Relaxed structures: amorphous Al82Hf12Si6 oxynitride with 25% N

A learned potential made each cell by melting and quenching, and DFT then relaxed it at 0 K.

A cell of the glass, with its volume free (Al34Hf5N14O44Si2), relaxed in r2SCAN+rVV10:
99
Lattice="10.2921 0 0 0 10.2921 0 0 0 10.2921" pbc="T T T"
Hf 9.892 4.948 0.005
O 7.289 8.854 0.114
O 5.522 0.278 0.248
Al 4.92 1.899 0.422
Al 6.55 4.521 0.542
N 2.801 10.151 0.619
Al 1.07 9.353 0.819
O 0.574 3.368 0.921
Al 4.349 9.226 0.869
O 8.548 1.31 1.1
Al 0.068 1.663 1.139
O 8.217 4.297 1.078
O 4.083 7.412 1.318
O 9.674 8.949 1.439
Al 8.168 9.825 1.373
Al 5.587 6.539 1.658
O 0.242 5.717 1.872
O 1.503 7.946 1.991
N 4.289 2.151 2.118
N 5.868 4.798 2.208
O 2.876 4.952 2.172
Al 2.803 0.851 2.252
Al 1.221 4.269 2.325
Al 2.753 6.79 2.306
N 1.07 1.047 2.453
Al 10.1 7.515 2.549
O 4.729 9.641 2.602
Al 4.329 3.922 2.725
O 8.367 6.864 2.69
O 7.553 9.778 3.067
Hf 7.937 4.595 3.206
O 5.888 7.464 3.155
Al 4.965 0.958 3.383
O 8.155 2.728 3.477
Al 7.465 8.025 3.647
N 0.919 3.561 3.945
Al 4.547 8.375 3.913
O 3.354 0.693 4.062
Al 0.771 1.737 4.084
N 3.226 7.094 4.083
Al 7.87 1.026 4.171
O 9.588 0.802 4.439
N 10.288 8.029 4.439
O 6.126 1.618 4.472
O 4.328 4.057 4.483
O 9.456 5.379 4.734
O 6.783 4.651 4.935
Al 1.701 7.486 5.136
Si 0.547 4.571 5.214
Al 3.726 5.586 5.172
N 7.462 7.446 5.444
O 5.003 9.183 5.405
Al 5.604 3.052 5.546
Al 9.279 6.959 5.569
N 1.406 1.204 5.76
N 1.911 5.503 5.817
Hf 0.042 9.822 5.846
O 7.769 10.185 5.801
Si 6.699 5.95 5.973
O 1.942 8.992 5.997
Hf 3.355 0.518 6.114
N 5.078 6.122 6.381
Al 6.512 8.936 6.381
O 10.099 3.756 6.519
N 4.269 2.317 6.619
O 7.191 2.726 6.711
O 0.049 6.855 6.947
Al 0.644 2.248 7
Al 7.462 1.042 7.169
O 9.503 1.249 7.245
O 7.678 5.448 7.211
Al 8.424 3.876 7.293
O 5.998 0.035 7.536
Al 2.032 5.74 7.682
O 9.636 9.074 7.85
O 2.946 7.272 7.916
O 2.797 0.058 8.105
Al 3.49 3.094 8.051
O 6.598 7.967 8.058
O 1.752 2.613 8.251
O 3.539 4.859 8.306
Hf 4.791 6.552 8.367
Al 0.008 7.501 8.573
Al 9.564 0.274 8.737
Al 2.79 8.778 8.86
O 7.847 0.835 8.972
O 8.825 3.512 9.016
O 0.916 5.633 9.003
Al 6.109 9.616 9.144
Al 2.248 1.143 9.449
O 4.54 8.557 9.382
Al 7.418 7.306 9.528
O 3.668 2.282 9.619
O 9.04 6.754 9.616
O 1.239 8.319 9.576
N 0.491 0.693 9.952
Al 7.926 2.291 10.027
N 6.122 6.143 10.104
O 6.283 2.917 10.162

A cell of the glass, with its volume free (Al33Hf5N15O43Si3), relaxed in r2SCAN+rVV10:
99
Lattice="10.3436 0 0 0 10.3436 0 0 0 10.3436" pbc="T T T"
Hf 9.38 8.584 0.012
N 0.358 10.271 0.162
N 3.965 1.562 0.343
Hf 2.377 2.964 0.414
O 7.308 4.122 0.444
O 1.839 5.065 0.397
Al 8.223 5.525 0.556
Al 0.35 5.912 0.64
O 5.339 8.776 0.652
O 7.742 7.197 0.83
Al 4.044 10.075 0.897
Si 3.247 5.678 1.15
O 0.487 7.572 1.177
O 8.741 1.842 1.388
O 8.219 9.585 1.451
Al 6.81 8.503 1.593
Al 7.484 3.077 1.764
O 3.569 4.185 1.838
O 9.648 5.111 1.789
Al 4.643 1.957 2.147
O 1.337 2.585 2.116
O 2.786 9.568 2.112
Al 1.767 8.156 2.244
O 5.095 0.252 2.329
O 2.717 6.673 2.275
Al 8.945 0.452 2.488
O 5.955 2.956 2.565
O 0.16 0.275 3.287
O 8.042 3.845 3.274
O 6.505 8.418 3.339
Al 9.71 4.318 3.397
O 5.267 5.545 3.366
N 3.64 2.041 3.787
O 7.941 0.714 3.925
Hf 1.461 1.824 3.902
O 1.115 8.137 3.868
Hf 3.962 9.941 3.895
Al 6.602 4.5 3.987
Hf 3.814 4.234 4.083
Al 5.729 7.052 4.179
O 4.063 8.027 4.273
O 7.393 6.078 4.545
O 8.94 8.534 4.498
N 10.044 2.786 4.578
Al 7.121 9.602 4.602
N 10.336 5.533 4.663
Al 1.446 6.627 4.718
Al 0.177 9.479 4.677
O 3.006 5.854 4.917
Al 8.931 6.81 5.047
O 2.099 0.054 5.055
N 5.488 0.145 5.195
Al 8.777 1.596 5.25
N 5.502 3.668 5.337
Al 4.859 1.861 5.38
O 2.137 3.514 5.428
Al 0.271 3.992 5.856
O 5.473 7.142 5.921
Al 3.6 7.366 5.983
N 9.689 0.163 6.166
O 1.783 7.523 6.268
O 7.184 9.09 6.328
O 7.65 2.279 6.485
Al 2.796 0.074 6.765
N 3.813 1.619 6.928
Al 6.53 3.765 6.926
N 9.379 7.218 6.861
O 3.848 9.008 6.866
Al 8.782 8.983 7
Al 5.588 9.558 6.996
Al 2.557 2.914 7.142
O 9.43 4.47 7.183
O 0.753 2.792 7.318
O 4.028 6.118 7.438
Si 5.651 6.552 7.433
Al 0.043 1.114 7.59
N 6.848 5.441 7.617
Al 0.746 7.079 7.607
Al 8.58 5.885 7.872
N 1.578 0.292 8.073
Al 7.274 1.519 8.114
O 1.441 5.457 8.071
O 5.913 0.401 8.301
O 5.661 7.926 8.344
O 6.11 2.857 8.404
Al 0.159 4.217 8.616
O 8.96 1.504 8.734
Al 4.547 2.012 8.746
O 8.551 9.136 8.721
N 3.207 3.48 8.791
Al 3.15 5.307 8.751
O 0.862 8.158 8.996
Si 1.537 9.638 9.397
N 9.506 5.747 9.54
Al 4.518 7.919 9.709
O 3.128 9.192 9.847
O 0.454 2.979 9.906
N 3.995 6.249 10.124
Al 9.818 1.551 10.325

A cell of the glass, with its volume free (Al35Hf5N15O44Si2), relaxed in r2SCAN+rVV10:
101
Lattice="10.4378 0 0 0 10.4378 0 0 0 10.4378" pbc="T T T"
O 2.453 7.494 0.352
O 9.702 8.094 0.524
Al 2.31 1.093 0.587
Al 2.979 5.812 0.758
O 9.503 3.839 1.155
O 4.684 8.59 1.344
O 5.264 2.816 1.375
O 4.708 5.642 1.351
Al 6.579 5.928 1.371
N 7.013 7.678 1.469
Al 6.664 1.693 1.652
Al 2.969 8.688 1.661
O 1.648 2.269 1.832
Al 0.706 3.81 1.945
O 1.819 5.241 2.031
O 2.651 10.416 1.965
O 5.837 0.264 2.29
Hf 8.912 7.966 2.27
Al 5.121 4.224 2.39
Al 6.074 8.905 2.491
Al 8.539 3.61 2.695
N 6.954 4.704 2.854
N 7.98 1.846 2.957
O 2.098 7.857 2.98
O 10.19 9.537 2.965
Al 2.291 1.252 3.265
Al 8.949 0.262 3.411
O 10.17 3.61 3.482
O 3.815 4.514 3.538
O 9.185 6.442 3.544
O 7.716 9.388 3.454
Al 2.431 6.018 3.629
O 4.007 1.713 3.705
Al 5.058 0.345 3.908
O 5.085 8.964 4.047
Al 1.17 9.044 4.059
N 1.724 0.222 4.622
Al 3.764 3.199 4.646
O 2.056 2.815 4.71
Al 7.533 1.843 4.802
O 6.897 7.39 4.774
N 1.211 5.458 4.898
O 3.374 6.887 4.909
Al 0.589 3.785 5.007
Hf 7.422 5.452 5.003
Al 10.214 6.582 4.967
O 8.946 0.754 5.102
Al 5.045 7.285 5.082
O 5.453 5.516 5.292
N 6.131 0.754 5.376
O 7.935 3.418 5.411
N 0.595 8.076 5.516
Hf 6.894 9.191 5.68
O 4.744 3.073 6.097
O 9.098 5.95 6.178
Hf 1.832 1.376 6.288
O 0.1 2.971 6.488
Hf 2.185 6.432 6.568
O 5.337 8.199 6.63
Al 9.174 0.477 6.806
Al 5.087 1.408 6.841
Al 5.222 4.649 6.856
N 3.467 0.676 7.131
Al 0.886 8.881 7.082
O 8.216 9.456 7.067
N 0.454 0.235 7.346
Al 8.22 3.49 7.259
N 6.925 4.838 7.358
O 8.218 1.711 7.61
N 3.828 5.663 7.57
O 2.323 3.37 7.727
O 0.816 5.529 7.804
N 2.462 8.113 7.807
Al 9.531 5.961 7.963
Al 4.336 7.734 8.093
Al 0.562 3.628 8.171
O 5.834 1.215 8.44
O 0.023 8.197 8.528
N 9.26 4.182 8.641
Si 3.322 4.345 8.582
O 8.309 6.991 8.744
Al 3.519 0.125 8.848
O 4.783 3.679 8.861
Al 6.912 5.912 8.854
Si 0.406 0.59 9.054
Al 7.523 0.755 9.123
O 4.495 9.17 9.205
O 5.578 6.997 9.268
O 9.332 0.074 9.449
O 0.655 2.163 9.363
Al 8.875 8.606 9.44
Al 1.572 8.307 9.471
O 7.2 9.457 9.737
N 1.729 10.197 9.789
Al 5.338 2.358 9.892
O 2.567 4.704 9.958
O 3.785 1.406 10.111
Al 8.384 3.678 10.188
Al 5.782 8.486 10.291
N 7.276 2.118 10.385
O 7.206 5.05 10.405

A cell of the glass, with its volume free (Al35Hf5N15O46Si3), relaxed in r2SCAN+rVV10:
104
Lattice="10.513 0 0 0 10.513 0 0 0 10.513" pbc="T T T"
Al 5.513 8.381 0.023
Al 7.953 3.015 0.051
Al 3.108 3.779 0.154
Al 8.368 8.364 0.334
N 6.51 3.993 0.425
Al 0.305 3.998 0.559
O 9.57 7.171 0.568
O 6.128 0.629 0.835
O 3.133 10.367 0.791
O 0.405 0.178 0.933
Al 4.44 1.119 0.901
O 8.374 1.55 1.047
Al 6.83 5.671 1.083
O 0.494 5.476 1.629
O 0.079 2.884 1.846
O 5.433 8.538 1.801
N 2.858 4.175 1.924
O 8.168 9.309 1.948
Al 9.471 0.248 2.013
Si 9.638 6.418 1.972
Al 1.769 10.497 2.102
O 5.376 5.8 2.203
N 8.248 5.546 2.335
O 4.774 2.02 2.385
Al 2.107 5.799 2.362
O 2.889 7.352 2.399
Hf 6.904 1.638 2.545
O 2.08 1.534 2.929
Hf 4.866 3.936 2.926
Al 4.783 7.271 2.971
Al 6.732 9.076 2.958
O 0.254 9.896 3.136
O 10.033 7.36 3.196
Hf 1.2 3.323 3.337
N 6.834 3.449 3.419
O 8.666 1.041 3.462
O 2.948 9.849 3.46
O 6.237 0.07 3.765
Si 7.986 4.658 3.814
O 1.702 5.281 4.04
Al 2.605 8.219 4.006
O 6.237 7.831 4.062
Si 10.321 8.653 4.142
O 9.515 4.005 4.31
Al 2.758 0.862 4.464
O 4.051 4.162 4.735
N 3.899 7.11 4.738
O 1.144 8.144 4.901
Al 8.623 0.435 5.103
O 7.376 5.464 5.123
N 9.045 9.197 5.096
O 4.259 1.587 5.209
O 1.784 2.437 5.201
Al 3 5.586 5.214
Al 5.53 0.37 5.37
Al 5.445 7.628 5.655
O 9.783 1.523 5.92
Al 9.431 3.284 5.915
O 2.332 10.414 5.94
Al 3.321 3.082 6.029
O 7.166 0.646 6.222
N 5.05 9.341 6.322
O 7.754 3.3 6.427
Al 6.865 4.909 6.76
Al 9.188 8.725 6.834
N 2.89 4.876 6.927
Al 3.324 9.395 6.947
Hf 0.93 0.996 7.001
N 5.641 6.521 7.238
O 9.933 7.212 7.256
N 10.326 3.877 7.419
O 0.181 9.549 7.426
Al 6.822 2.201 7.467
O 2.698 2.299 7.535
O 2.616 7.852 7.463
O 7.534 8.565 7.503
Al 6.26 9.887 7.64
O 5.404 1.104 7.728
O 5.791 3.733 7.801
O 8.019 5.617 8.026
Al 9.791 5.61 7.957
Al 1.527 4.331 8.085
Al 0.909 7.853 8.105
Hf 3.836 6.311 8.185
Al 7.062 7.067 8.425
Al 3.851 1.426 8.531
O 3.183 10.295 8.508
O 0.947 6.02 8.646
Al 9.609 2.606 8.705
N 0.321 1.322 8.844
N 7.809 1.975 9.003
O 6.026 9.686 9.391
Al 5.398 3.722 9.544
O 1.169 8.813 9.646
O 4.081 4.984 9.696
Al 10.502 10.264 9.735
O 1.573 3.829 9.847
O 3.962 7.894 9.821
N 8.777 9.743 9.818
Al 2.83 9.259 9.926
O 9.416 3.869 10.049
Al 7.441 0.42 10.081
N 4.153 2.353 10.068
N 6.903 7.174 10.323

A cell of the glass, with its volume free (Al35Hf5N15O46Si3), relaxed in r2SCAN+rVV10:
104
Lattice="10.4737 0 0 0 10.4737 0 0 0 10.4737" pbc="T T T"
O 5.532 9.991 0.179
N 0.209 4.422 0.306
Al 9.58 8.8 0.321
O 1.129 1.56 0.419
O 2.99 0.148 0.522
O 9.015 2.362 0.684
O 7.843 5.779 0.77
O 3.849 7.722 0.75
Si 8.839 0.74 0.868
Al 1.248 10.309 0.989
N 7.758 8.622 1.146
Al 8.319 4.089 1.188
O 10.075 7.455 1.653
Hf 4.158 9.584 1.746
O 9.984 10.34 1.651
Al 8.378 7.052 1.78
O 7.547 0.833 1.894
Hf 1.337 4.359 1.988
O 3.273 3.214 2.213
Al 3.821 6.699 2.182
N 6.952 3.81 2.504
O 1.702 9.235 2.522
O 5.045 5.508 2.605
Al 7.331 9.667 2.6
O 9.842 4.117 2.689
N 2.122 6.148 2.705
Al 4.929 3.656 2.828
Al 0.91 7.62 2.802
O 5.691 10.003 3.104
Al 7.181 2.143 3.166
O 4.197 8.044 3.225
O 3.364 0.493 3.395
O 7.738 6.804 3.412
Al 6.683 5.365 3.469
O 1.031 1.464 3.56
O 5.457 2.091 3.657
Al 2.672 2.272 3.686
Al 1.732 10.355 3.916
O 1.647 3.794 4.007
O 8.152 9.365 4.183
N 8.523 1.764 4.305
Hf 10.131 2.904 4.326
Al 2.589 5.39 4.44
O 0.2 7.723 4.417
Al 4.925 0.544 4.513
O 4.084 4.238 4.597
Al 7.723 7.778 4.943
Al 4.525 7.979 4.931
O 6.586 5.388 5.197
Al 8.179 0.318 5.323
O 3.395 1.971 5.375
O 3.513 6.669 5.402
Al 10.18 6.308 5.46
O 1.29 9.971 5.55
O 9.319 4.744 5.576
O 1.306 5.691 5.603
O 4.101 9.598 5.562
O 6.136 8.105 5.659
N 6.394 0.503 5.852
Si 3.962 3.373 5.991
Al 10.432 8.834 6.147
O 0.27 2.498 6.251
N 8.987 7.49 6.271
Al 7.584 4.946 6.499
Al 6.625 2.017 6.885
Al 5.83 9.462 6.893
N 9.295 10.444 6.935
O 5.166 3.013 7.039
Al 9.848 3.748 7.136
O 3.187 4.308 7.105
N 7.95 3.303 7.155
Hf 2.409 6.399 7.184
Hf 2.754 9.644 7.232
Al 0.282 1.16 7.43
N 1.201 8.13 7.368
O 0.318 5.018 7.899
O 3.876 7.751 7.904
Al 8.327 7.444 7.999
O 4.638 10.222 8.009
O 7.467 5.89 8.054
N 1.858 0.683 8.209
N 7.194 8.95 8.279
Si 8.195 10.361 8.372
N 7.026 1.207 8.568
O 9.87 2.445 8.643
Al 4.001 3.65 8.708
Al 8.013 2.728 8.894
Al 0.882 7.722 9.16
Al 5.381 0.676 9.298
N 2.218 6.373 9.348
O 9.535 7.618 9.311
O 2.318 3.39 9.394
Al 1.253 4.85 9.375
O 4.832 5.063 9.373
O 4.33 2.048 9.51
Al 4.1 6.882 9.551
Al 2.569 1.523 9.734
Al 6.655 5.492 9.705
O 5.906 7.131 9.894
N 8.957 10.399 9.878
O 7.355 3.841 10.018
Al 6.639 8.678 10.144
Al 0.047 2.722 10.273
O 0.891 8.973 10.378

A cell of the glass, with its volume free (Al35Hf5N15O44Si2), relaxed in r2SCAN+rVV10:
101
Lattice="10.3066 0 0 0 10.3066 0 0 0 10.3066" pbc="T T T"
Al 5.022 1.193 0.074
O 4.27 9.762 0.172
Al 0.168 10.156 0.215
Al 8.299 8.316 0.342
O 3.47 1.886 0.401
Al 0.751 3.342 0.367
O 2.315 4.089 0.535
N 9.76 7.238 0.486
Al 6.239 5.728 0.593
N 4.44 5.844 0.7
N 8.677 10.174 0.666
N 6.623 7.675 0.791
Al 2.202 1.046 1.141
Al 3.149 8.716 1.084
N 1.539 9.632 1.349
Al 8.981 4.38 1.429
O 5.736 1.383 1.71
N 7.144 4.592 1.799
O 10.197 3.143 1.888
Hf 3.258 5.161 2.149
Si 10.278 6.921 2.07
O 1.589 6.462 2.266
Al 8.211 0.497 2.397
Al 6.264 3 2.42
Al 6.015 8.037 2.525
N 4.244 8.716 2.629
O 2.222 1.611 2.802
N 9.502 5.574 2.829
Al 5.218 0.101 3.005
O 4.68 3.632 3.048
O 9.869 8.212 3.032
Al 0.659 9.611 3.035
O 7.707 2.169 3.088
N 6.939 9.635 3.142
Al 0.648 2.31 3.236
N 9.863 0.73 3.298
Al 7.737 5.556 3.387
O 2.172 3.923 3.538
O 4.011 6.239 3.746
Al 3.454 2.491 3.857
N 6.764 7.05 3.913
Al 3.163 7.836 4.133
O 4.543 1.107 4.224
O 1.951 9.287 4.153
Hf 0.725 5.14 4.349
Al 8.854 1.889 4.467
N 10.255 3.052 4.805
O 7.287 4.607 4.833
Hf 7.734 8.754 4.842
O 1.63 6.869 4.924
Hf 5.449 5.677 5.115
O 8.025 0.702 5.387
O 4.065 8.627 5.449
O 2.779 2.075 5.539
O 9.714 5.886 5.724
Hf 2.589 10.183 5.817
Al 1.124 2.76 6.195
O 9.412 8.5 6.241
O 4.511 3.853 6.323
O 1.88 4.459 6.273
Al 0.545 7.292 6.305
Al 8.193 5.286 6.42
O 3.972 6.248 6.393
O 6.55 9.328 6.425
O 6.746 6.428 6.521
Al 7.08 0.731 6.819
O 1.132 0.909 6.864
Al 4.239 2.062 6.878
Si 3.32 4.874 6.894
O 1.835 8.629 6.946
Al 4.904 8.833 6.966
O 4.122 0.201 7.149
O 6.01 2.026 7.292
O 7.941 3.776 7.342
O 0.313 2.999 7.832
Al 9.139 9.191 7.842
O 8.444 0.495 7.972
O 8.608 6.091 8.08
O 0.767 6.724 8.087
O 2.981 2.466 8.193
Al 6.927 6.804 8.26
Al 1.37 1.673 8.423
Al 6.558 3.425 8.519
N 5.2 7.748 8.48
Al 9.148 3.504 8.604
O 3.43 4.999 8.552
Al 1.577 8.184 8.614
O 7.912 8.345 8.859
O 0.257 9.334 8.945
O 6.457 5.247 9.168
Al 9.877 6.15 9.287
Al 4.011 6.532 9.355
O 6.276 0.238 9.499
O 7.898 2.58 9.538
Al 7.896 0.845 9.622
O 5.266 2.926 9.622
Al 3.546 3.432 9.669
O 2.714 7.719 9.859
Al 5.699 8.865 9.853
N 9.783 4.476 10.031
N 0.877 1.546 10.167
